Relaxed structures from a DFT study of these cases:
- Ti (P63/mmc)
- pseudomorphic Ti on Al(100)

They can include metastable forms and reference structures, such as a clean host or a free molecule. Learned potentials proposed many of the starting structures, and made any amorphous part.

Whole layers (Al9Ti, net moment 1.1 μB), relaxed in r2SCAN+rVV10 with the first 2 atoms held:
10
Lattice="2.821 0 0 0 2.821 0 0 0 38" pbc="T T F"
Al 0 0 2
Al 1.411 1.411 3.995
Al 0 0 5.984
Al 1.411 1.411 7.967
Al 0 0 9.958
Al 1.411 1.411 11.937
Al 0 0 13.924
Al 1.411 1.411 15.941
Al 0 0 17.991
Ti 1.411 1.411 19.893

Whole layers (Al9Ti, net moment 0.7 μB), relaxed in PBEsol with the first 2 atoms held:
10
Lattice="2.8386 0 0 0 2.8386 0 0 0 38.2364" pbc="T T F"
Al 0 0 2.012
Al 1.419 1.419 4.02
Al 0 0 6.016
Al 1.419 1.419 8.008
Al 0 0 10.009
Al 1.419 1.419 11.993
Al 0 0 13.99
Al 1.419 1.419 16.023
Al 0 0 18.091
Ti 1.419 1.419 19.954

Whole layers (Al9Ti, net moment 0.7 μB), relaxed in rev-vdW-DF2 with the first 2 atoms held:
10
Lattice="2.8594 0 0 0 2.8594 0 0 0 38.5172" pbc="T T F"
Al 0 0 2.027
Al 1.43 1.43 4.049
Al 0 0 6.058
Al 1.43 1.43 8.063
Al 0 0 10.078
Al 1.43 1.43 12.072
Al 0 0 14.081
Al 1.43 1.43 16.132
Al 0 0 18.219
Ti 1.43 1.43 20.095

Whole layers (Al9Ti, net moment 0.8 μB), relaxed in RPBE with the first 2 atoms held:
10
Lattice="2.8748 0 0 0 2.8748 0 0 0 38.725" pbc="T T F"
Al 0 0 2.038
Al 1.437 1.437 4.071
Al 0 0 6.093
Al 1.437 1.437 8.11
Al 0 0 10.135
Al 1.437 1.437 12.143
Al 0 0 14.165
Al 1.437 1.437 16.223
Al 0 0 18.318
Ti 1.437 1.437 20.22

Whole layers (Al9Ti2, net moment 0.7 μB), relaxed in r2SCAN+rVV10 with the first 2 atoms held:
11
Lattice="2.821 0 0 0 2.821 0 0 0 38" pbc="T T F"
Al 0 0 2
Al 1.411 1.411 3.995
Al 0 0 5.982
Al 1.411 1.411 7.963
Al 0 0 9.95
Al 1.411 1.411 11.925
Al 0 0 13.909
Al 1.411 1.411 15.914
Al 0 0 17.927
Ti 1.411 1.411 20.007
Ti 0 0 22.031

Whole layers (Al9Ti2, net moment 0.6 μB), relaxed in PBEsol with the first 2 atoms held:
11
Lattice="2.8386 0 0 0 2.8386 0 0 0 38.2364" pbc="T T F"
Al 0 0 2.012
Al 1.419 1.419 4.02
Al 0 0 6.016
Al 1.419 1.419 8.008
Al 2.838 2.838 10.006
Al 1.419 1.419 11.988
Al 2.838 2.838 13.983
Al 1.419 1.419 16.001
Al 2.838 2.838 18.03
Ti 1.418 1.418 20.067
Ti 2.838 2.838 21.973

Whole layers (Al9Ti2, net moment 0.6 μB), relaxed in rev-vdW-DF2 with the first 2 atoms held:
11
Lattice="2.8594 0 0 0 2.8594 0 0 0 38.5172" pbc="T T F"
Al 0 0 2.027
Al 1.43 1.43 4.049
Al 0 0 6.058
Al 1.43 1.43 8.062
Al 0 0 10.072
Al 1.43 1.43 12.065
Al 0 0 14.071
Al 1.43 1.43 16.102
Al 0 0 18.146
Ti 1.43 1.43 20.19
Ti 0 0 22.103

Whole layers (Al9Ti2, net moment 0.7 μB), relaxed in RPBE with the first 2 atoms held:
11
Lattice="2.8748 0 0 0 2.8748 0 0 0 38.725" pbc="T T F"
Al 0 0 2.038
Al 1.437 1.437 4.071
Al 0 0 6.091
Al 1.437 1.437 8.105
Al 0 0 10.125
Al 1.437 1.437 12.129
Al 0 0 14.145
Al 1.437 1.437 16.184
Al 0 0 18.234
Ti 1.437 1.437 20.319
Ti 0 0 22.282

Whole layers (Al9Ti3, net moment 0.7 μB), relaxed in r2SCAN+rVV10 with the first 2 atoms held:
12
Lattice="2.821 0 0 0 2.821 0 0 0 38" pbc="T T F"
Al 0 0 2
Al 1.411 1.411 3.995
Al 0 0 5.982
Al 1.411 1.411 7.963
Al 0 0 9.949
Al 1.411 1.411 11.923
Al 0 0 13.903
Al 1.411 1.411 15.912
Al 0 0 17.922
Ti 1.411 1.411 19.942
Ti 0 0 22.082
Ti 1.41 1.41 24.053

Whole layers (Al9Ti3, net moment 0.5 μB), relaxed in PBEsol with the first 2 atoms held:
12
Lattice="2.8386 0 0 0 2.8386 0 0 0 38.2364" pbc="T T F"
Al 0 0 2.012
Al 1.419 1.419 4.02
Al 0 0 6.014
Al 1.419 1.419 8.003
Al 0 0 9.998
Al 1.419 1.419 11.978
Al 0 0 13.966
Al 1.419 1.419 15.988
Al 0 0 18.011
Ti 1.419 1.419 20.002
Ti 0 0 22.076
Ti 1.419 1.419 23.977

Whole layers (Al9Ti3, net moment 0.5 μB), relaxed in rev-vdW-DF2 with the first 2 atoms held:
12
Lattice="2.8594 0 0 0 2.8594 0 0 0 38.5172" pbc="T T F"
Al 0 0 2.027
Al 1.43 1.43 4.049
Al 0 0 6.056
Al 1.43 1.43 8.058
Al 0 0 10.066
Al 1.43 1.43 12.056
Al 0 0 14.054
Al 1.43 1.43 16.093
Al 0 0 18.128
Ti 1.43 1.43 20.128
Ti 0 0 22.208
Ti 1.43 1.43 24.118

Whole layers (Al9Ti3, net moment 0.6 μB), relaxed in RPBE with the first 2 atoms held:
12
Lattice="2.8748 0 0 0 2.8748 0 0 0 38.725" pbc="T T F"
Al 0 0 2.038
Al 1.437 1.437 4.071
Al 0 0 6.091
Al 1.437 1.437 8.105
Al 0 0 10.125
Al 1.437 1.437 12.127
Al 0 0 14.139
Al 1.437 1.437 16.184
Al 0 0 18.232
Ti 1.437 1.437 20.265
Ti 0 0 22.41
Ti 1.437 1.437 24.371

Whole layers (Al9Ti), relaxed in r2SCAN+rVV10 with the first 2 atoms held:
10
Lattice="2.821 0 0 0 2.821 0 0 0 38" pbc="T T F"
Al 0 0 2
Al 1.411 1.411 3.995
Al 0 0 5.987
Al 1.411 1.411 7.978
Al 0 0 9.961
Al 1.411 1.411 11.949
Al 0 0 13.961
Al 1.411 1.411 15.982
Ti 0 0 17.992
Al 1.411 1.411 19.874

Whole layers (Al9Ti), relaxed in PBEsol with the first 2 atoms held:
10
Lattice="2.8386 0 0 0 2.8386 0 0 0 38.2364" pbc="T T F"
Al 0 0 2.012
Al 1.419 1.419 4.02
Al 0 0 6.018
Al 1.419 1.419 8.021
Al 0 0 10.011
Al 1.419 1.419 12.005
Al 0 0 14.029
Al 1.419 1.419 16.063
Ti 0 0 18.047
Al 1.419 1.419 19.886

Whole layers (Al9Ti), relaxed in rev-vdW-DF2 with the first 2 atoms held:
10
Lattice="2.8594 0 0 0 2.8594 0 0 0 38.5172" pbc="T T F"
Al 0 0 2.027
Al 1.43 1.43 4.049
Al 0 0 6.06
Al 1.43 1.43 8.077
Al 0 0 10.077
Al 1.43 1.43 12.081
Al 0 0 14.119
Al 1.43 1.43 16.167
Ti 0 0 18.159
Al 1.43 1.43 20.003

Whole layers (Al9Ti), relaxed in RPBE with the first 2 atoms held:
10
Lattice="2.8748 0 0 0 2.8748 0 0 0 38.725" pbc="T T F"
Al 0 0 2.038
Al 1.437 1.437 4.071
Al 0 0 6.094
Al 1.437 1.437 8.121
Al 0 0 10.134
Al 1.437 1.437 12.151
Al 0 0 14.197
Al 1.437 1.437 16.253
Ti 0 0 18.282
Al 1.437 1.437 20.157
